Relaxed structures from a DFT study of these cases:
- N on O's site with added F near the interface of amorphous Al2O3 on amorphous InGaZnO4
- N on O's site near the interface of amorphous Al2O3 on amorphous InGaZnO4

They can include metastable forms and reference structures, such as a clean host or a free molecule. Learned potentials proposed many of the starting structures, and made any amorphous part.

A periodic cell (Al52Ga20In20O158Zn20), relaxed in r2SCAN:
270
Lattice="11 0 0 0 11 0 0 0 25.6374" pbc="T T T"
O 7.58 9.464 0.204
O 0.286 9.898 0.217
Ga 8.282 3.755 0.296
In 2.566 3.928 0.469
O 5.683 7.156 0.61
Zn 6.966 0.245 0.662
Zn 3.567 0.506 0.68
In 9.417 9.059 1.037
O 5.849 3.221 1.149
Ga 5.684 5.279 1.072
O 8.943 5.328 1.079
In 3.564 7.487 1.092
O 1.377 7.695 1.112
In 10.932 6.124 1.157
O 3.828 5.365 1.286
O 3.092 2.184 1.615
O 9.086 2.647 1.558
Zn 10.982 2.878 1.615
O 3.355 9.774 1.58
O 0.429 0.962 1.706
Zn 1.477 9.613 1.821
O 0.938 4.451 2.147
O 5.821 0.261 2.314
O 8.803 10.588 2.411
Ga 5.785 2.095 2.539
O 9.641 7.521 2.532
O 6.393 5.523 2.856
Ga 10.383 0.28 3.032
Zn 8.446 5.8 2.968
O 4.296 7.668 3.097
Ga 2.825 1.992 3.405
Zn 8.837 2.868 3.461
O 0.396 9.706 3.462
In 4.282 9.844 3.487
O 1.086 6.729 3.673
O 7.155 2.073 3.773
O 4.582 2.66 3.858
Ga 1.355 4.885 3.917
Zn 5.022 4.66 3.99
Ga 10.741 7.957 3.964
O 2.89 0.322 4.115
In 7.382 10.88 4.058
O 9.398 4.526 4.209
Zn 2.893 7.111 4.321
In 6.034 7.277 4.325
O 10.12 1.462 4.4
O 1.646 3.001 4.361
O 6.049 9.338 4.428
O 3.228 5.174 4.529
O 7.93 6.808 5.028
Zn 1.594 10.133 5
O 2.987 8.822 5.183
Ga 5.686 2.354 5.455
O 8.714 10.038 5.496
Zn 10.989 3.069 5.585
O 6.168 4.148 5.579
O 6.534 0.81 5.834
O 0.853 4.931 5.83
O 10.694 8.149 5.769
In 8.332 4.858 5.98
In 2.732 3.926 6.241
O 5.07 6.806 6.186
In 9.74 0.611 6.365
O 4.054 2.199 6.505
In 8.667 8.189 6.58
O 9.401 2.778 6.726
Zn 0.349 6.545 6.725
O 0.849 10.767 6.706
Zn 2.593 0.873 7.016
In 3.879 8.26 7.015
O 1.328 2.522 7.119
O 9.482 6.281 7.349
Zn 5.666 5.345 7.381
O 4.268 10.331 7.39
In 6.42 10.74 7.553
O 1.758 7.683 7.672
O 3.96 4.355 7.901
O 7.414 4.539 7.889
O 7.064 8.769 7.949
Ga 0.811 9.3 7.862
O 8.471 0.48 8.074
Ga 4.364 2.517 8.439
In 8.065 2.603 8.436
O 6.062 1.752 8.537
O 10.115 9.101 8.614
In 0.434 3.21 8.848
O 3.166 1.131 8.982
Zn 8.724 5.526 8.983
O 4.148 8.355 9.193
Ga 3.848 10.259 9.254
O 5.486 5.921 9.355
O 1.897 9.802 9.383
O 9.548 3.827 9.556
O 1.901 4.42 9.689
Ga 3.861 5.03 9.716
Zn 2.176 7.715 9.684
In 6.227 7.825 9.658
O 10.869 1.383 9.821
In 9.345 10.949 9.901
Zn 1.572 0.596 10.097
Ga 10.007 7.986 10.125
O 4.468 3.276 10.244
O 8.368 7.043 10.197
O 5.36 10.551 10.343
Zn 6.102 1.364 10.517
O 0.477 7.004 10.496
O 8.022 1.571 10.557
O 3.15 6.404 10.894
O 9.818 9.45 11.313
In 9.385 2.797 11.527
In 1.284 5.285 11.512
Ga 3.528 2.61 11.683
O 2.256 1.297 11.75
Zn 8.183 6.383 12.033
Ga 4.076 7.564 11.989
O 5.893 7.855 11.962
O 3.347 9.318 12.008
O 0.17 3.585 12.117
O 5.038 1.546 12.315
Zn 4.912 10.488 12.278
O 8.593 4.615 12.393
O 2.902 4.085 12.492
O 10.16 1.161 12.855
Ga 0.993 1.303 13.084
Ga 9.851 9.075 13.116
O 8.356 7.901 13.221
Ga 2.196 9.181 13.427
O 6.248 4.016 13.493
O 0.553 8.264 13.472
O 0.729 5.559 13.649
O 3.337 7.158 13.611
Ga 5.999 2.164 13.736
O 5.539 5.253 13.705
Ga 6.619 8.377 13.659
O 7.813 2.27 13.82
Zn 3.586 5.162 13.798
Al 0.138 3.939 13.868
O 6.138 10.182 13.889
Al 8.071 4.128 14.003
O 1.505 10.803 14.025
O 1.122 2.593 14.372
O 9.554 9.996 14.648
Al 0.625 6.938 14.68
In 9.346 1.115 14.841
O 9.645 3.77 14.834
O 7.671 5.58 14.998
O 3.091 9.212 15.11
O 5.785 7.609 15.19
O 5.291 1.498 15.31
Al 5.884 5.702 15.542
Al 3.605 7.524 15.468
Al 6.146 10.921 15.546
O 10.201 7.237 15.638
O 4.079 5.78 15.676
O 1.919 6.79 15.819
Al 1.994 10.464 15.762
O 3.099 3.482 15.859
O 7.76 0.342 16.141
Al 1.448 2.552 16.146
Al 9.87 8.988 16.093
Al 8.637 6.529 16.159
O 2.348 1.053 16.335
Al 2.446 5.101 16.299
Al 4.603 2.781 16.43
O 0.738 4.277 16.408
O 8.216 8.31 16.39
O 0.506 9.674 16.423
O 10.611 1.872 16.486
O 5.867 4.056 16.468
Al 9.921 3.588 16.706
O 5.518 9.764 16.708
Al 6.521 8.223 16.883
O 8.117 2.788 17.198
O 8.986 5.115 17.198
O 6.75 6.367 17.253
O 3.958 7.727 17.358
Al 7.305 4.327 17.501
Al 7.88 1.133 17.737
O 2.755 10.179 17.684
Al 4.247 9.363 17.882
O 4.349 1.995 17.957
O 2.582 5.247 18.031
O 1.575 2.562 18.134
Al 1.002 9.574 18.137
Al 2.67 1.079 18.192
Al 2.78 6.924 18.444
O 6.482 0.494 18.626
O 10.309 3.476 18.552
Al 1.122 4.315 18.621
O 1.388 7.949 18.623
O 10.196 9.079 18.566
O 9.32 0.775 18.707
Al 10.893 1.772 18.676
O 6.683 8.478 18.669
O 0.884 0.199 18.857
O 0.083 5.749 18.874
Al 7.178 6.759 19.095
O 7.422 4.724 19.243
Al 9.432 5.031 19.204
O 8.911 6.829 19.304
Al 10.678 7.423 19.288
Al 5.157 1.494 19.492
O 4.559 9.35 19.658
Al 9.479 10.288 19.652
Al 6.384 9.942 19.805
O 3.392 0.864 19.887
O 3.471 6.771 20.045
O 5.948 6.371 20.319
O 1.817 4.266 20.369
O 0.426 1.896 20.478
O 6.026 2.782 20.451
O 7.998 10.135 20.499
Al 0.955 0.188 20.749
Al 6.156 4.604 20.756
Al 4.868 7.742 20.806
O 2.048 9.755 20.836
O 5.61 0.336 20.889
O 9.743 4.712 20.934
O 0.096 7.459 21.012
Al 3.752 10.433 20.977
Al 2.936 5.454 21.083
O 10.425 10.366 21.096
Al 1.275 3.001 21.484
O 6.227 8.753 21.462
O 4.372 4.531 21.597
Al 6.622 1.644 21.824
Al 0.054 5.767 21.815
Al 1.66 8.168 21.78
O 3.622 8.333 22.022
Al 7.605 9.604 22.143
O 8.28 2.329 22.247
O 1.831 6.289 22.18
O 7.18 4.843 22.274
Al 8.867 4.191 22.391
O 2.676 2.45 22.487
O 1.003 0.447 22.552
O 0.413 3.979 22.636
O 3.878 10.954 22.759
Al 4.144 3.343 22.893
Al 10.602 10.226 22.89
O 7.005 0.088 23.012
O 9.066 9.062 22.996
O 5.612 2.378 23.112
O 9.772 5.923 23.086
Al 2.473 0.856 23.314
O 0.767 8.846 23.271
O 5.022 6.456 23.48
Al 4.143 7.922 23.64
Al 6.561 5.754 23.678
Al 5.359 10.833 23.744
Al 9.267 7.442 23.762
Al 8.712 1.718 23.874
O 9.999 0.521 24.186
O 9.306 3.536 24.2
O 7.564 7.154 24.175
O 5.364 9.125 24.248
Al 0.087 3.935 24.332
O 4.055 3.469 24.655
O 2.83 8.027 24.765
O 2.163 0.522 24.969
Al 5.712 2.644 25.004
Al 1.046 8.372 25.006
O 6.672 4.595 25.057
O 5.199 0.811 25.223
O 7.497 1.944 25.163
O 0.984 5.151 25.2
O 10.262 7.646 25.217
Al 6.558 8.214 25.197
O 0.598 2.569 25.315
Al 0.456 0.732 25.49

A periodic cell (Al52FGa20In20NO157Zn20, charge -2), relaxed in r2SCAN:
271
Lattice="11 0 0 0 11 0 0 0 25.6374" pbc="T T T"
O 7.585 9.468 0.212
O 0.3 9.903 0.23
Ga 8.326 3.754 0.32
In 2.58 3.934 0.492
Zn 6.958 0.239 0.684
Zn 3.575 0.541 0.701
O 5.741 7.172 0.694
In 9.426 9.07 1.038
Ga 5.699 5.276 1.098
O 8.973 5.33 1.118
In 3.595 7.498 1.074
O 1.402 7.705 1.131
O 5.833 3.205 1.188
In 10.96 6.129 1.196
O 3.843 5.378 1.296
O 9.122 2.656 1.589
Zn 0.022 2.868 1.636
O 3.373 9.785 1.573
O 0.425 0.946 1.72
O 3.068 2.199 1.653
Zn 1.496 9.636 1.828
O 0.954 4.444 2.186
O 5.819 0.273 2.335
O 8.811 10.579 2.428
O 9.655 7.535 2.532
Ga 5.841 2.104 2.601
O 6.386 5.498 2.885
Zn 8.454 5.803 2.998
Ga 10.386 0.268 3.065
O 4.296 7.66 3.083
Ga 2.839 2.019 3.454
Zn 8.918 2.847 3.51
O 0.422 9.702 3.473
In 4.289 9.845 3.48
O 1.062 6.687 3.684
O 7.24 2.038 3.78
O 4.606 2.641 3.904
Zn 4.998 4.65 4.027
Ga 1.338 4.84 3.985
Ga 10.759 7.963 3.959
O 2.904 0.325 4.094
In 7.384 10.899 4.103
O 9.397 4.536 4.238
Zn 2.886 7.077 4.276
In 6.034 7.27 4.291
O 10.155 1.429 4.449
O 1.62 2.976 4.406
O 6.064 9.33 4.395
O 3.203 5.146 4.576
O 7.926 6.802 4.989
Zn 1.619 10.183 5.021
O 2.958 8.81 5.097
O 8.756 10.06 5.464
Ga 5.596 2.381 5.589
O 6.161 4.151 5.571
Zn 0.082 2.997 5.723
O 10.643 8.122 5.75
O 6.437 0.812 5.856
O 0.847 4.928 5.893
In 8.327 4.856 5.992
O 5.01 6.783 6.095
In 2.749 4.055 6.444
In 9.746 0.581 6.453
O 4.023 2.318 6.619
In 8.647 8.202 6.557
O 0.825 10.762 6.69
O 9.443 2.71 6.764
Zn 0.275 6.544 6.751
In 3.865 8.283 6.924
Zn 2.64 0.937 7.142
O 1.377 2.581 7.25
O 4.088 10.388 7.269
Zn 5.639 5.38 7.38
O 9.409 6.28 7.361
O 1.718 7.691 7.584
In 6.335 10.786 7.616
O 7.001 8.761 7.726
O 7.405 4.473 7.831
Ga 0.78 9.306 7.869
O 8.396 0.423 8.078
O 3.977 4.489 8.078
In 8.088 2.582 8.486
O 6.038 1.913 8.603
O 10.077 9.049 8.573
Ga 4.342 2.706 8.683
In 0.331 3.076 9.023
Zn 8.566 5.528 9.027
O 4.169 8.334 9.015
O 3.294 1.125 9.107
O 5.853 6.125 9.224
Ga 3.865 10.213 9.188
O 10.949 1.041 9.289
O 1.916 9.741 9.324
O 9.472 3.831 9.594
Zn 2.208 7.619 9.569
In 6.282 8.135 9.638
O 5.724 10.363 9.688
In 9.36 10.939 9.936
Zn 1.606 0.483 10.089
O 1.763 3.957 10.126
Ga 9.934 7.927 10.112
O 8.276 7.087 10.184
Ga 4.603 5.302 10.294
O 0.419 6.925 10.323
Zn 6.183 1.205 10.463
O 8.132 1.553 10.469
O 4.463 3.429 10.478
O 3.177 6.481 10.732
O 9.76 9.397 11.266
Ga 2.9 3.041 11.534
O 1.94 1.472 11.606
In 1.044 5.369 11.619
In 9.083 2.808 11.834
O 3.399 9.409 11.825
O 5.415 5.951 11.929
Ga 4.229 7.525 11.949
O 5.913 8.483 11.928
Zn 7.467 6.3 11.959
O 5.643 1.05 12.198
O 10.896 3.641 12.269
O 8.162 4.609 12.4
Zn 5.044 10.308 12.448
O 2.666 4.514 12.601
O 10.067 1.013 12.736
Ga 0.875 1.238 13.055
Ga 9.786 8.988 13.089
F 3.778 2.334 13.178
O 8.313 7.783 13.168
Ga 2.303 9.107 13.33
Zn 4.323 4.858 13.375
O 0.526 8.294 13.429
O 3.288 7.399 13.499
Ga 5.716 2.211 13.635
O 0.333 5.661 13.647
O 7.74 2.236 13.652
Ga 6.704 8.4 13.797
O 1.534 10.745 13.895
Al 0.02 3.99 14.071
Al 7.745 4.095 14.055
O 6.252 10.126 14.112
N 5.844 4.01 14.163
O 0.939 2.492 14.351
O 9.48 9.994 14.578
Al 0.558 6.998 14.683
In 9.223 1.153 14.755
O 9.418 3.688 14.871
O 7.584 5.606 15.103
O 3.095 9.234 15.14
O 5.731 7.552 15.2
Al 3.656 7.499 15.328
O 5.333 1.452 15.381
O 4.062 5.723 15.419
Al 5.8 5.355 15.497
Al 1.921 10.452 15.632
O 1.934 6.793 15.717
O 10.163 7.298 15.705
Al 6.192 10.944 15.66
O 3.055 3.404 15.89
Al 9.786 9.041 16.047
Al 1.413 2.533 16.089
O 0.656 4.277 16.07
Al 2.453 5.069 16.088
O 7.83 0.371 16.227
Al 8.584 6.561 16.214
O 2.227 0.994 16.324
Al 4.619 2.773 16.393
O 8.135 8.355 16.367
O 0.442 9.707 16.389
O 10.545 1.882 16.555
Al 9.825 3.588 16.697
O 5.535 9.759 16.801
O 5.713 4.131 16.89
Al 6.449 8.161 16.911
O 8.071 2.88 17.282
O 9.018 5.167 17.267
O 3.984 7.688 17.32
O 6.849 6.399 17.417
Al 7.28 4.438 17.633
Al 7.9 1.213 17.778
Al 4.196 9.342 17.85
O 2.729 10.186 17.753
O 4.305 1.928 17.923
O 2.493 5.241 17.867
Al 2.649 1.074 18.143
O 1.562 2.591 18.088
Al 0.98 9.602 18.089
Al 2.746 6.895 18.337
O 10.358 3.533 18.54
Al 10.891 1.798 18.607
O 1.385 7.968 18.582
O 10.201 9.114 18.612
O 6.499 0.562 18.661
Al 1.166 4.31 18.669
O 6.71 8.513 18.728
O 9.307 0.848 18.784
O 0.853 0.214 18.86
O 0.154 5.763 18.997
Al 9.475 5.057 19.228
Al 7.241 6.834 19.176
Al 10.714 7.465 19.311
O 7.502 4.751 19.381
O 8.973 6.863 19.393
Al 5.126 1.542 19.465
O 4.555 9.377 19.654
Al 9.487 10.336 19.671
Al 6.39 9.999 19.77
O 3.343 0.926 19.91
O 3.481 6.753 19.95
O 1.928 4.235 20.361
O 5.975 6.411 20.373
O 0.456 1.931 20.47
O 5.992 2.82 20.472
O 7.994 10.171 20.517
Al 0.972 0.222 20.733
Al 4.86 7.787 20.734
Al 6.193 4.643 20.78
O 5.58 0.373 20.889
O 2.078 9.783 20.884
Al 3.767 10.508 20.945
O 9.783 4.707 20.968
O 0.115 7.515 21.046
Al 2.976 5.486 21.061
O 10.436 10.404 21.117
Al 1.328 3.003 21.483
O 6.198 8.787 21.503
O 4.404 4.597 21.661
Al 6.602 1.669 21.819
Al 0.07 5.791 21.805
Al 1.683 8.184 21.786
O 3.624 8.224 22.021
Al 7.601 9.617 22.141
O 1.839 6.283 22.155
O 8.273 2.338 22.261
O 7.204 4.855 22.323
Al 8.883 4.188 22.399
O 2.721 2.454 22.513
O 1.011 0.478 22.566
O 0.473 3.982 22.649
O 3.887 10.928 22.77
Al 4.166 3.377 22.921
Al 10.621 10.244 22.888
O 7.005 0.103 23.026
O 9.068 9.074 23.006
O 5.631 2.404 23.142
O 9.813 5.936 23.108
Al 2.492 0.855 23.32
O 0.783 8.864 23.293
Al 4.161 7.899 23.641
Al 6.596 5.744 23.732
O 5.044 6.432 23.671
Al 9.294 7.457 23.767
Al 5.367 10.815 23.75
Al 8.704 1.711 23.879
O 10.003 0.527 24.205
O 9.328 3.536 24.212
O 7.599 7.149 24.209
Al 0.114 3.94 24.332
O 5.365 9.113 24.275
O 4.074 3.474 24.692
O 2.84 8.03 24.769
O 2.178 0.532 24.982
Al 5.725 2.636 25.034
Al 1.058 8.38 25.018
O 6.713 4.59 25.118
O 5.209 0.804 25.233
O 7.513 1.945 25.195
O 0.997 5.151 25.233
O 10.28 7.653 25.235
Al 6.567 8.201 25.212
O 0.613 2.574 25.333
Al 0.464 0.737 25.495

A periodic cell (Al52FGa20In20NO157Zn20, charge -2), relaxed in r2SCAN:
271
Lattice="11 0 0 0 11 0 0 0 25.6374" pbc="T T T"
O 7.597 9.487 0.247
Ga 8.305 3.744 0.317
O 0.296 9.919 0.258
In 2.585 3.944 0.495
Zn 6.889 0.244 0.626
Zn 3.615 0.517 0.689
O 5.74 7.189 0.682
Ga 5.71 5.297 1.092
O 8.983 5.319 1.095
In 3.598 7.512 1.085
O 1.402 7.706 1.125
In 9.43 9.09 1.1
O 5.874 3.224 1.182
In 10.96 6.135 1.157
O 3.853 5.388 1.312
O 3.098 2.199 1.619
O 9.08 2.649 1.607
O 3.368 9.76 1.564
Zn 10.982 2.877 1.652
O 0.424 0.962 1.76
Zn 1.5 9.628 1.846
O 5.672 0.296 2.188
O 0.931 4.457 2.174
O 9.689 7.506 2.548
Ga 5.818 2.075 2.564
O 8.867 10.527 2.588
O 6.419 5.536 2.879
Zn 8.473 5.773 2.965
O 4.364 7.691 3.091
Ga 10.444 0.284 3.152
Ga 2.877 1.994 3.414
In 4.377 9.875 3.433
Zn 8.857 2.806 3.522
O 0.466 9.691 3.512
O 1.143 6.697 3.695
O 7.178 1.958 3.802
O 4.625 2.648 3.888
Zn 5.03 4.667 4.007
Ga 1.365 4.842 3.958
Ga 10.805 7.932 3.972
O 2.955 0.31 4.085
O 1.654 2.957 4.339
O 9.324 4.499 4.251
Zn 2.966 7.085 4.309
In 6.107 7.331 4.292
In 7.583 10.911 4.339
O 6.173 9.405 4.351
O 10.09 1.446 4.513
O 3.226 5.137 4.553
O 7.973 6.877 5.045
Zn 1.699 10.134 5.021
O 3.069 8.807 5.142
Ga 5.692 2.353 5.529
O 6.199 4.148 5.533
Zn 0.081 2.846 5.622
O 0.819 4.832 5.845
O 10.701 8.046 5.761
O 8.898 10.11 5.752
O 6.61 0.87 6.02
In 8.295 4.945 5.984
O 5.068 6.773 6.066
In 2.755 3.958 6.337
O 4.098 2.252 6.559
Zn 0.313 6.455 6.731
In 8.742 8.2 6.699
O 0.958 10.66 6.731
In 9.914 0.472 6.941
In 3.955 8.245 6.974
Zn 2.728 0.844 7.102
O 1.443 2.466 7.145
O 9.668 2.601 7.067
Zn 5.631 5.347 7.345
O 4.164 10.338 7.346
O 9.444 6.201 7.389
O 1.812 7.564 7.581
O 7.408 4.419 7.809
O 6.988 8.738 7.775
Ga 0.869 9.164 7.85
In 6.369 10.785 7.756
O 3.957 4.46 7.964
O 8.376 0.368 8.401
Ga 4.346 2.673 8.549
O 10.147 8.874 8.452
In 7.99 2.543 8.566
O 5.992 1.854 8.663
In 0.187 3.055 8.755
Zn 8.519 5.504 9.041
O 3.269 1.118 9.085
O 4.177 8.275 9.089
O 10.882 0.975 9.171
O 5.863 6.097 9.193
O 1.927 9.684 9.348
Ga 3.857 10.161 9.267
Zn 2.207 7.523 9.575
O 9.419 3.812 9.662
In 6.299 8.124 9.686
O 5.674 10.368 9.812
Zn 1.555 0.496 9.97
O 1.577 3.908 10.002
Ga 9.951 7.917 10.075
O 8.285 7.071 10.181
O 4.408 3.421 10.34
Ga 4.62 5.283 10.258
In 9.336 0.185 10.377
O 0.425 6.892 10.367
Zn 6.005 1.192 10.631
O 7.889 1.719 10.626
O 3.131 6.367 10.767
Ga 2.775 3.003 11.16
O 9.74 9.35 11.248
O 2.09 1.361 11.574
In 9.099 3.003 11.743
In 1.111 5.328 11.659
O 5.369 5.845 11.915
O 5.947 8.309 11.905
O 3.395 9.36 11.881
Zn 7.413 6.393 11.991
Ga 4.226 7.492 11.962
O 10.058 1.008 12.234
O 5.187 1.356 12.315
O 10.97 3.571 12.33
O 8.22 4.736 12.458
O 2.699 4.156 12.567
Ga 0.801 1.2 12.857
Zn 4.492 10.652 12.9
Ga 9.764 8.962 13.079
O 8.26 7.839 13.22
Ga 2.139 8.955 13.236
Zn 4.337 4.723 13.271
O 3.184 7.259 13.438
O 0.423 8.126 13.371
Ga 5.945 2.192 13.749
O 7.865 2.225 13.66
O 0.451 5.565 13.68
Ga 6.619 8.505 13.73
O 1.174 10.575 13.651
Al 0.029 3.922 14.129
N 5.88 4 14.138
Al 7.791 4.161 14.076
O 6.168 10.24 14.073
F 3.377 0.495 14.278
O 0.613 2.196 14.392
O 9.453 10.063 14.517
Al 0.526 6.934 14.71
In 9.335 1.182 14.836
O 9.4 3.743 14.918
O 2.924 9.134 15.026
O 7.547 5.636 15.116
O 5.672 7.59 15.141
Al 3.587 7.462 15.276
Al 1.978 10.604 15.288
O 4.032 5.681 15.352
O 5.495 1.536 15.483
Al 5.766 5.361 15.457
O 1.904 6.735 15.742
O 10.133 7.314 15.697
Al 6.231 10.957 15.693
O 3.025 3.321 15.811
O 0.677 4.207 15.968
Al 9.787 9.094 16.019
Al 1.34 2.476 16.122
Al 2.45 5.011 16.052
Al 8.549 6.608 16.215
O 7.881 0.364 16.253
O 8.107 8.401 16.321
O 0.452 9.768 16.265
O 2.079 0.933 16.389
Al 4.601 2.782 16.422
O 10.472 1.913 16.639
Al 9.748 3.604 16.746
O 5.506 9.768 16.765
O 5.666 4.177 16.881
Al 6.42 8.179 16.866
O 8.02 2.917 17.296
O 8.995 5.203 17.265
O 3.962 7.693 17.275
O 6.837 6.435 17.401
Al 7.236 4.49 17.631
Al 7.884 1.239 17.795
O 2.483 5.213 17.835
O 2.775 10.216 17.847
O 4.254 1.947 17.933
Al 4.199 9.332 17.858
Al 1.011 9.659 17.948
O 1.534 2.612 18.087
Al 2.608 1.055 18.163
Al 2.705 6.897 18.278
O 1.364 8.008 18.489
O 10.184 9.158 18.517
O 6.464 0.582 18.637
Al 10.864 1.824 18.637
O 10.339 3.576 18.55
Al 1.158 4.324 18.69
O 6.679 8.544 18.692
O 0.826 0.225 18.846
O 9.274 0.896 18.827
O 0.156 5.801 18.965
Al 9.465 5.116 19.217
Al 7.229 6.881 19.164
Al 10.724 7.52 19.252
O 7.486 4.803 19.372
O 8.968 6.917 19.359
Al 5.097 1.568 19.467
Al 9.496 10.346 19.638
O 4.559 9.39 19.667
Al 6.381 10.022 19.757
O 3.314 0.966 19.941
O 3.439 6.778 19.911
O 5.987 2.854 20.448
O 1.909 4.25 20.368
O 5.954 6.445 20.355
O 0.446 1.943 20.466
O 7.997 10.158 20.481
Al 0.972 0.224 20.714
Al 4.839 7.81 20.727
Al 6.184 4.68 20.774
O 5.581 0.405 20.878
O 2.079 9.792 20.886
Al 3.752 10.529 20.933
O 9.771 4.764 20.951
Al 2.957 5.517 21.044
O 0.123 7.551 20.997
O 10.433 10.407 21.098
Al 1.313 3.011 21.492
O 6.189 8.808 21.506
O 4.388 4.63 21.643
Al 6.605 1.71 21.8
Al 0.05 5.841 21.782
Al 1.677 8.204 21.776
O 3.613 8.211 22.022
O 1.813 6.296 22.145
Al 7.606 9.635 22.116
O 8.28 2.368 22.246
O 7.21 4.887 22.309
Al 8.897 4.216 22.392
O 1.01 0.495 22.549
O 2.707 2.483 22.532
O 0.418 3.972 22.64
O 3.876 10.939 22.751
Al 4.157 3.416 22.914
Al 10.619 10.264 22.876
O 7.013 0.129 22.998
O 9.064 9.099 22.998
O 5.634 2.457 23.113
O 9.813 5.978 23.098
Al 2.486 0.869 23.32
O 0.772 8.877 23.292
Al 4.164 7.911 23.644
Al 6.602 5.769 23.725
O 5.046 6.444 23.665
Al 5.368 10.825 23.702
Al 9.294 7.491 23.774
Al 8.708 1.726 23.862
O 10.007 0.541 24.2
O 9.319 3.554 24.215
O 7.601 7.174 24.214
Al 0.109 3.933 24.333
O 5.375 9.135 24.271
O 4.079 3.51 24.686
O 2.842 8.049 24.769
O 2.175 0.539 24.984
Al 5.727 2.669 25.008
Al 1.059 8.403 25.021
O 6.71 4.609 25.104
O 5.196 0.836 25.159
O 7.508 1.957 25.171
O 1.01 5.147 25.212
O 10.271 7.683 25.249
Al 6.577 8.228 25.218
O 0.592 2.577 25.356
Al 0.467 0.745 25.52
